Relaxed point defects in PbZr2GeO8 (I-42m)

Each is one defect in a periodic cell, named by the atoms that it adds and removes. Nearby atoms may have rearranged, and its site needn't be the most stable one. Unless it was free, the lattice is the bulk crystal's, which may come from another functional.

Pb in place of one O atom (Ge5O39Pb6Zr10, charge +3, atomic moments summing to 0.9 μB), loosely relaxed in r2SCAN:
60
Lattice="-7.5771 -2.5257 5.3648 -7.5771 -2.5257 -5.3648 2.5257 -7.5771 5.3648" pbc="T T T"
O -8.499 -3.471 -3.519
Zr -4.778 -2.58 -2.928
Zr -7.53 -5.103 -2.756
O -6.062 -3.861 -1.795
O -11.147 -4.077 -1.748
O -6.51 -6.379 -1.099
O -3.527 -3.541 -1.1
O -8.743 -3.644 -0.857
Pb -10.172 -5.259 -0.181
Pb -5.021 -4.961 -0.128
Pb -5.029 -10.083 0.043
Ge -7.493 -7.458 -0.045
Ge -2.527 -2.521 0.022
Ge -8.24 -3.112 0.753
O -6.377 -8.478 0.922
O -13.615 -6.493 0.942
O -3.628 -6.513 0.919
O -8.57 -6.401 0.921
O -1.44 -3.605 0.956
O -6.545 -3.504 1.003
O -3.508 -1.448 1.063
O -10.976 -6.203 1.567
O -6.119 -5.885 1.597
O -4.073 -4.005 1.606
O -1.11 -6.13 1.716
O -8.897 -8.978 1.8
O -9.153 -4.035 1.942
O -3.99 -9.084 2.004
Zr -5.124 -7.359 2.425
Zr -2.616 -5.074 2.589
Zr -7.557 -10.159 2.749
Zr -10.044 -7.608 2.711
Zr -5.088 -2.525 2.655
Zr -7.534 -5.095 2.842
O -3.593 -6.619 3.522
O -1.528 -3.546 3.474
O -11.586 -8.563 3.599
O -6.394 -8.613 3.617
O -1.582 -8.635 3.605
O -8.547 -6.628 3.634
O -6.582 -3.513 3.631
O -4.01 -4.105 4.246
O -6.138 -6.103 4.289
O -0.984 -6.016 4.35
Pb -4.28 -9.344 4.394
O -8.973 -9.101 4.392
O -11.186 -11.167 4.451
O -9.021 -3.967 4.457
Ge -5.055 -5.108 5.318
Ge -10.069 -10.124 5.39
Pb -7.599 -7.607 5.366
Pb -2.353 -7.391 5.493
O -9.024 -11.282 6.295
O -4.032 -6.132 6.363
O -6.202 -9.034 6.463
O -6.546 -6.587 7.023
O -3.536 -8.566 7.182
Zr -5.034 -7.568 8.063
Zr -7.691 -9.964 8.247
O -6.057 -9.058 9.034

Pb in place of one O atom (Ge5O39Pb6Zr10, charge +5, atomic moments summing to 0.9 μB), loosely relaxed in r2SCAN:
60
Lattice="-7.5771 -2.5257 5.3648 -7.5771 -2.5257 -5.3648 2.5257 -7.5771 5.3648" pbc="T T T"
O -8.465 -3.389 -3.235
Zr -4.762 -2.528 -2.889
Zr -7.573 -5.218 -2.748
O -5.988 -4 -2.005
O -10.991 -4.072 -1.752
O -6.543 -6.442 -1.086
O -3.544 -3.497 -1.126
O -8.355 -3.809 -0.404
Pb -5.026 -4.939 -0.164
Pb -10.086 -5.107 -0.067
Ge -7.569 -7.487 -0.021
Pb -5.105 -10.066 0.114
Ge -2.54 -2.579 0.08
O -6.041 -3.003 0.502
O -13.698 -6.449 0.8
O -3.663 -6.553 0.922
O -6.452 -8.472 1.013
O -3.504 -1.385 1.034
O -8.564 -6.445 1.066
O -1.394 -3.566 1.054
Ge -7.731 -3.082 1.238
O -11.03 -6.179 1.533
O -6.122 -5.733 1.59
O -3.912 -3.984 1.551
O -9.051 -8.981 1.665
O -1.063 -6.094 1.756
O -4.004 -9.032 1.978
O -9.144 -4.047 1.976
Zr -5.13 -7.246 2.424
Zr -4.923 -2.496 2.554
Zr -7.717 -10.055 2.662
Zr -10.151 -7.642 2.665
Zr -2.576 -5.039 2.666
Zr -7.715 -5.311 2.887
O -6.814 -3.382 2.864
O -11.622 -8.613 3.616
O -3.592 -6.625 3.593
O -1.519 -3.581 3.631
O -1.649 -8.562 3.696
O -6.506 -8.544 3.652
O -8.674 -6.784 3.769
Pb -4.709 -9.795 4.032
O -6.174 -6.026 4.219
O -4.09 -3.978 4.174
O -11.155 -11.313 4.417
O -9.002 -9.191 4.368
O -1.068 -6.075 4.4
O -8.937 -4.062 4.532
Ge -5.055 -5.048 5.24
Ge -10.126 -10.173 5.366
Pb -7.597 -7.693 5.427
Pb -2.51 -7.461 5.408
O -4.033 -6.096 6.271
O -9.039 -11.225 6.359
O -6.045 -9.09 6.586
O -6.521 -6.633 6.99
O -3.409 -8.407 7.187
Zr -5.073 -7.629 8.082
Zr -7.683 -9.992 8.237
O -6.115 -9.069 9.142

Pb in place of one O atom (Ge5O39Pb6Zr10, charge -1, atomic moments summing to 0.8 μB), loosely relaxed in r2SCAN:
60
Lattice="-7.5771 -2.5257 5.3648 -7.5771 -2.5257 -5.3648 2.5257 -7.5771 5.3648" pbc="T T T"
O -8.495 -3.522 -3.586
Zr -7.568 -5.134 -2.68
Zr -4.926 -2.571 -2.734
O -11.143 -4.031 -1.685
O -6.206 -3.821 -1.61
O -6.521 -6.402 -0.97
O -8.695 -3.852 -1.035
O -3.672 -3.454 -0.906
Ge -7.578 -7.554 -0.089
Ge -7.581 -2.849 -0.096
Pb -10.103 -5.136 0.002
Pb -5.055 -4.927 0.017
Ge -2.484 -2.517 0.038
Pb -5.012 -10.08 0.066
O -6.381 -8.53 0.828
O -8.765 -6.652 0.865
O -3.739 -6.482 0.899
O -13.657 -6.458 1.062
O -6.501 -3.607 1.098
O -1.521 -3.569 1.094
O -3.449 -1.512 1.148
O -1.342 -6.376 1.606
O -6.257 -6.025 1.624
O -8.818 -9.02 1.695
O -11.082 -6.115 1.736
O -9.111 -4.219 1.813
O -4.102 -4.046 1.794
O -3.97 -9.055 1.915
Zr -5.13 -7.468 2.392
Zr -10.028 -7.663 2.582
Zr -2.573 -5.094 2.65
Zr -7.542 -10.19 2.72
Zr -5.041 -2.464 2.721
Zr -7.554 -4.983 2.79
O -6.385 -8.696 3.439
O -1.359 -8.693 3.484
O -3.661 -6.559 3.47
O -8.714 -6.482 3.513
O -11.65 -8.373 3.644
O -1.479 -3.651 3.581
O -6.541 -3.433 3.697
O -9.181 -9.14 4.218
O -0.916 -6.083 4.153
O -6.094 -5.88 4.326
O -3.964 -3.911 4.33
O -8.96 -3.996 4.465
O -11.214 -11.068 4.561
Pb -7.813 -7.611 5.299
Pb -2.164 -7.582 5.297
Pb -4.933 -7.81 5.379
Ge -5.031 -4.875 5.356
Ge -10.031 -10.047 5.508
O -9.058 -11.334 6.295
O -6.308 -9.522 6.294
O -3.93 -5.91 6.315
O -6.42 -6.609 7.239
O -3.632 -8.522 7.332
Zr -7.5 -10.104 7.94
Zr -5.005 -7.513 8.402
O -6.044 -9.124 8.994

Ge in place of one O atom (Ge6O39Pb5Zr10, charge +2), loosely relaxed in r2SCAN:
60
Lattice="-7.5771 -2.5257 5.3648 -7.5771 -2.5257 -5.3648 2.5257 -7.5771 5.3648" pbc="T T T"
O -8.36 -3.301 -3.225
Zr -7.529 -5.221 -2.73
Zr -4.707 -2.525 -2.747
O -6.105 -3.864 -1.808
O -11.229 -4.036 -1.671
O -6.543 -6.395 -1.081
O -3.551 -3.54 -1.027
O -8.775 -3.695 -0.754
Ge -7.546 -7.544 -0.077
Pb -10.149 -5.183 -0.089
Pb -5.015 -4.974 -0.06
Ge -2.486 -2.52 0.015
Ge -7.858 -2.778 0.546
O -6.383 -8.516 0.913
O -8.599 -6.48 0.915
O -3.661 -6.556 0.973
O -13.68 -6.477 0.963
O -6.331 -3.527 1.03
O -1.343 -3.54 0.952
O -3.343 -1.459 1.135
O -6.157 -5.905 1.612
O -9.013 -9.024 1.656
O -10.948 -6.109 1.668
O -3.964 -4.036 1.654
O -8.89 -3.788 1.784
O -3.99 -9.055 2.283
Zr -5.142 -7.282 2.543
Zr -10.065 -7.664 2.63
Zr -2.537 -5.092 2.642
Zr -7.789 -10.172 2.674
Zr -5.045 -2.615 2.699
Zr -7.599 -5.036 2.769
O -6.446 -8.667 3.534
O -1.565 -3.509 3.486
Ge -4.945 -9.971 3.596
O -1.278 -8.675 3.605
O -8.56 -6.631 3.574
O -3.654 -6.476 3.554
O -6.542 -3.563 3.649
O -11.606 -8.528 3.651
O -0.998 -6.025 4.229
O -9.021 -9.096 4.324
O -6.133 -6.123 4.307
O -4.017 -4.029 4.335
O -11.213 -11.15 4.543
O -8.913 -4.017 4.467
Pb -7.585 -7.581 5.311
Pb -12.597 -12.605 5.378
Ge -10.059 -10.099 5.423
Pb -2.622 -7.671 5.361
Ge -5.072 -5.078 5.351
O -9.071 -11.26 6.372
O -6.194 -8.898 6.447
O -4.054 -6.054 6.431
O -8.713 -8.664 6.946
O -6.533 -6.59 7.029
O -3.575 -8.653 7.319
Zr -7.601 -9.912 8.119
Zr -5.021 -7.547 8.08
O -6.032 -9.046 9.029

Ge in place of one O atom (Ge6O39Pb5Zr10, charge +4), loosely relaxed in r2SCAN:
60
Lattice="-7.5771 -2.5257 5.3648 -7.5771 -2.5257 -5.3648 2.5257 -7.5771 5.3648" pbc="T T T"
O -8.573 -3.502 -3.255
Zr -7.508 -5.309 -2.782
Zr -4.787 -2.583 -2.742
Ge -7.638 -2.579 -2.019
O -6.249 -3.773 -1.807
O -11.069 -4.102 -1.693
O -6.552 -6.376 -1.078
O -3.595 -3.555 -1.04
O -8.526 -3.544 -0.708
Pb -10.124 -5.176 -0.095
Ge -7.556 -7.47 -0.029
Pb -5.03 -4.973 -0.043
Ge -2.54 -2.559 0.055
O -6.076 -3.143 0.708
Ge -7.796 -2.859 0.772
O -3.662 -6.616 0.999
O -8.584 -6.356 0.961
O -1.334 -3.537 0.96
O -6.497 -8.353 1.08
O -13.549 -6.606 1.09
O -3.457 -1.39 1.055
O -9.073 -8.97 1.659
O -10.906 -6.057 1.706
O -6.125 -5.725 1.664
O -3.885 -4.029 1.651
O -8.929 -3.804 1.772
O -4.055 -9.07 2.383
Zr -5.194 -7.262 2.535
Zr -4.999 -2.596 2.64
Zr -7.84 -10.106 2.663
Zr -10.12 -7.614 2.697
Zr -2.544 -5.121 2.692
Zr -7.707 -5.134 2.867
O -6.592 -3.541 3.371
O -6.314 -8.78 3.613
O -11.693 -8.47 3.608
O -3.592 -6.62 3.642
O -1.521 -3.578 3.56
O -8.513 -6.794 3.653
O -1.658 -8.578 3.762
O -11.111 -11.073 4.278
O -6.145 -6.127 4.287
O -9.153 -4.126 4.264
O -4.025 -4.051 4.305
O -8.982 -9.149 4.378
O -1.06 -6.073 4.402
Ge -5.059 -5.106 5.338
Ge -10.093 -10.153 5.394
Pb -7.544 -7.681 5.39
Pb -2.546 -7.498 5.411
O -5.836 -8.805 6.307
O -9.123 -11.289 6.411
O -3.964 -6.1 6.352
O -6.488 -6.647 6.991
O -8.61 -8.673 7.085
O -3.354 -8.475 7.167
Zr -4.973 -7.603 8.057
Zr -7.682 -10.044 8.273
O -6.177 -8.964 8.938
Pb -5.014 -10.082 10.684

Ge in place of one O atom (Ge6O39Pb5Zr10, charge +6), loosely relaxed in r2SCAN:
60
Lattice="-7.5771 -2.5257 5.3648 -7.5771 -2.5257 -5.3648 2.5257 -7.5771 5.3648" pbc="T T T"
O -8.523 -3.427 -3.4
Zr -7.564 -5.31 -2.787
Zr -4.734 -2.507 -2.711
Ge -7.6 -2.565 -2.091
O -6.218 -3.78 -1.878
O -11.116 -4.129 -1.666
O -6.551 -6.38 -1.101
O -3.575 -3.516 -1.048
O -8.555 -3.543 -0.81
Pb -10.147 -5.22 -0.079
Pb -5.038 -4.962 -0.057
Ge -7.509 -7.493 -0.023
Ge -2.542 -2.543 0.091
O -6.16 -3.162 0.721
Ge -7.887 -2.901 0.726
O -6.304 -8.443 0.928
O -13.729 -6.488 0.885
O -3.622 -6.565 1.032
O -8.561 -6.409 0.985
O -1.358 -3.549 0.995
O -3.493 -1.386 1.082
O -3.92 -4.004 1.617
O -9.006 -8.958 1.686
O -10.982 -6.104 1.674
O -1.03 -6.073 1.742
O -6.113 -5.756 1.665
O -8.963 -3.894 1.773
O -4.02 -9.079 2.263
Zr -5.126 -7.265 2.53
Zr -5.03 -2.601 2.637
Zr -7.842 -10.16 2.717
Zr -10.123 -7.615 2.701
Zr -2.576 -5.1 2.693
Zr -7.672 -5.168 2.852
O -6.641 -3.51 3.445
O -6.279 -8.77 3.578
O -1.553 -3.551 3.571
O -11.657 -8.509 3.653
O -8.55 -6.764 3.68
O -3.551 -6.663 3.663
O -1.588 -8.541 3.772
O -6.142 -6.158 4.275
O -4.046 -4.075 4.272
O -8.989 -9.174 4.388
O -1.016 -6.071 4.399
O -9.042 -4.042 4.423
O -11.175 -11.183 4.475
Ge -5.093 -5.096 5.318
Pb -7.572 -2.539 5.269
Pb -7.561 -7.658 5.385
Pb -2.497 -7.457 5.443
Ge -10.083 -10.15 5.453
O -6.028 -8.901 6.424
O -3.992 -6.077 6.359
O -9.036 -11.232 6.457
O -6.46 -6.591 6.978
O -3.375 -8.443 7.213
Zr -4.999 -7.574 8.063
Zr -7.666 -9.989 8.215
O -6.069 -9.052 8.998

Ge in place of one O atom (Ge6O39Pb5Zr10, charge -2), loosely relaxed in r2SCAN:
60
Lattice="-7.5771 -2.5257 5.3648 -7.5771 -2.5257 -5.3648 2.5257 -7.5771 5.3648" pbc="T T T"
O -8.518 -3.492 -3.621
Zr -4.876 -2.53 -2.782
Zr -7.679 -5.122 -2.732
O -11.144 -4.03 -1.717
O -6.19 -3.859 -1.695
O -6.523 -6.442 -0.973
O -8.717 -3.808 -1.048
O -3.68 -3.516 -0.939
Ge -7.248 -3.019 -0.444
Ge -7.534 -7.582 -0.005
Pb -10.104 -5.12 -0.018
Pb -4.989 -5.094 0.03
Ge -2.533 -2.485 -0.011
Pb -4.978 -10.058 0.074
O -8.664 -6.534 0.899
O -6.411 -8.579 0.987
O -3.694 -6.552 0.965
O -13.613 -6.417 0.977
O -6.473 -3.792 0.961
O -1.534 -3.509 1.065
O -3.507 -1.509 1.112
O -1.284 -6.381 1.641
O -8.874 -8.983 1.688
O -11.01 -6.071 1.734
O -6.195 -6.108 1.68
O -9.108 -4.037 1.729
O -4.075 -4.078 1.773
O -3.996 -9.048 2.059
Zr -10.068 -7.657 2.611
Zr -2.526 -5.101 2.627
Zr -7.578 -10.151 2.682
Zr -5.137 -7.46 2.65
Zr -7.59 -4.99 2.683
Zr -5.02 -2.51 2.685
O -1.361 -8.678 3.499
O -8.731 -6.45 3.493
O -3.63 -6.45 3.526
O -6.408 -8.778 3.572
O -11.679 -8.471 3.618
O -1.532 -3.622 3.582
O -6.622 -3.397 3.554
O -9.17 -9.117 4.224
O -0.946 -6.04 4.227
O -6.132 -5.877 4.242
O -8.994 -3.966 4.421
O -4.022 -3.905 4.353
O -11.223 -11.078 4.495
Pb -7.693 -7.521 5.311
Pb -2.352 -7.497 5.297
Ge -5.032 -5.016 5.341
Ge -10.042 -10.067 5.449
Ge -4.963 -8.361 5.491
O -9.136 -11.371 6.261
O -3.919 -5.922 6.38
O -6.153 -9.026 6.724
O -3.665 -8.612 7.227
O -6.444 -6.414 7.21
Zr -7.472 -10.04 8.046
Zr -5.119 -7.565 8.243
O -6.096 -9.036 9.196

Ge in place of one O atom (Ge6O39Pb5Zr10, charge +3, atomic moments summing to 0.9 μB), loosely relaxed in r2SCAN:
60
Lattice="-7.5771 -2.5257 5.3648 -7.5771 -2.5257 -5.3648 2.5257 -7.5771 5.3648" pbc="T T T"
O -8.402 -3.337 -3.235
Zr -4.733 -2.529 -2.767
Zr -7.533 -5.23 -2.737
O -6.132 -3.844 -1.811
O -11.191 -4.066 -1.695
O -6.542 -6.395 -1.083
O -3.549 -3.524 -1.046
O -8.73 -3.663 -0.761
Ge -7.536 -7.522 -0.052
Pb -10.127 -5.175 -0.095
Pb -5.014 -4.977 -0.064
Ge -2.497 -2.518 0.028
Ge -7.876 -2.804 0.6
O -6.382 -8.509 0.929
O -3.653 -6.563 0.971
O -13.679 -6.478 0.952
O -8.585 -6.456 0.953
O -6.32 -3.51 1.007
O -1.335 -3.52 0.962
O -3.412 -1.435 1.1
O -10.968 -6.114 1.648
O -6.135 -5.897 1.627
O -3.948 -4.031 1.646
O -9.028 -9.013 1.675
O -8.897 -3.8 1.797
O -4.03 -9.092 2.22
Zr -5.14 -7.296 2.538
Zr -7.788 -10.165 2.685
Zr -10.065 -7.623 2.656
Zr -2.549 -5.091 2.664
Zr -5.044 -2.618 2.68
Zr -7.592 -5.056 2.782
O -1.54 -3.539 3.516
Ge -4.966 -10.004 3.558
O -6.425 -8.691 3.552
O -1.424 -8.617 3.625
O -11.615 -8.514 3.627
O -8.551 -6.633 3.616
O -3.596 -6.573 3.559
O -6.555 -3.549 3.628
O -9.008 -9.107 4.342
O -6.117 -6.129 4.294
O -1.012 -6.053 4.311
O -4 -4.057 4.314
O -8.979 -3.985 4.44
O -11.199 -11.152 4.486
Pb -7.577 -7.597 5.34
Ge -5.072 -5.077 5.344
Pb -12.605 -12.603 5.366
Ge -10.069 -10.112 5.411
Pb -2.584 -7.6 5.381
O -9.071 -11.254 6.377
O -4.027 -6.079 6.391
O -6.17 -8.9 6.455
O -8.677 -8.631 7.018
O -6.498 -6.57 7.016
O -3.541 -8.629 7.251
Zr -5.008 -7.56 8.07
Zr -7.609 -9.936 8.153
O -6.046 -9.032 9.026

Ge in place of one O atom (Ge6O39Pb5Zr10, charge +5, atomic moments summing to 0.9 μB), loosely relaxed in r2SCAN:
60
Lattice="-7.5771 -2.5257 5.3648 -7.5771 -2.5257 -5.3648 2.5257 -7.5771 5.3648" pbc="T T T"
O -8.533 -3.445 -3.358
Zr -7.548 -5.315 -2.781
Zr -4.739 -2.52 -2.726
Ge -7.601 -2.567 -2.059
O -6.212 -3.785 -1.875
O -11.106 -4.116 -1.681
O -6.551 -6.388 -1.091
O -3.576 -3.518 -1.061
O -8.536 -3.548 -0.775
Pb -10.139 -5.2 -0.082
Pb -5.035 -4.962 -0.068
Ge -7.527 -7.495 -0.021
Ge -2.546 -2.559 0.09
O -6.127 -3.14 0.705
Ge -7.858 -2.894 0.747
O -13.699 -6.516 0.912
O -6.355 -8.431 0.967
O -3.64 -6.574 1.02
O -8.563 -6.401 0.989
O -1.348 -3.541 0.998
O -3.479 -1.385 1.076
O -3.895 -3.992 1.608
O -9.016 -8.947 1.67
O -10.998 -6.129 1.655
O -1.049 -6.1 1.728
O -6.115 -5.741 1.663
O -8.955 -3.879 1.785
O -4.022 -9.074 2.292
Zr -5.14 -7.263 2.529
Zr -5.02 -2.601 2.641
Zr -7.846 -10.135 2.698
Zr -10.122 -7.619 2.693
Zr -2.569 -5.103 2.688
Zr -7.682 -5.168 2.86
O -6.639 -3.511 3.422
O -6.285 -8.766 3.591
O -11.646 -8.52 3.645
O -1.539 -3.569 3.577
O -8.572 -6.751 3.683
O -3.563 -6.643 3.653
O -1.579 -8.552 3.759
O -6.143 -6.144 4.264
O -4.045 -4.068 4.266
O -11.16 -11.166 4.447
O -8.991 -9.166 4.378
O -1.029 -6.068 4.392
O -9.06 -4.063 4.404
Ge -5.083 -5.1 5.314
Pb -7.562 -2.538 5.279
Ge -10.085 -10.138 5.439
Pb -7.554 -7.657 5.383
Pb -2.508 -7.481 5.44
O -3.996 -6.091 6.348
O -9.058 -11.24 6.442
O -6.007 -8.896 6.432
O -6.453 -6.598 6.983
O -3.378 -8.454 7.232
Zr -5.001 -7.58 8.071
Zr -7.667 -9.988 8.221
O -6.098 -9.029 9.013
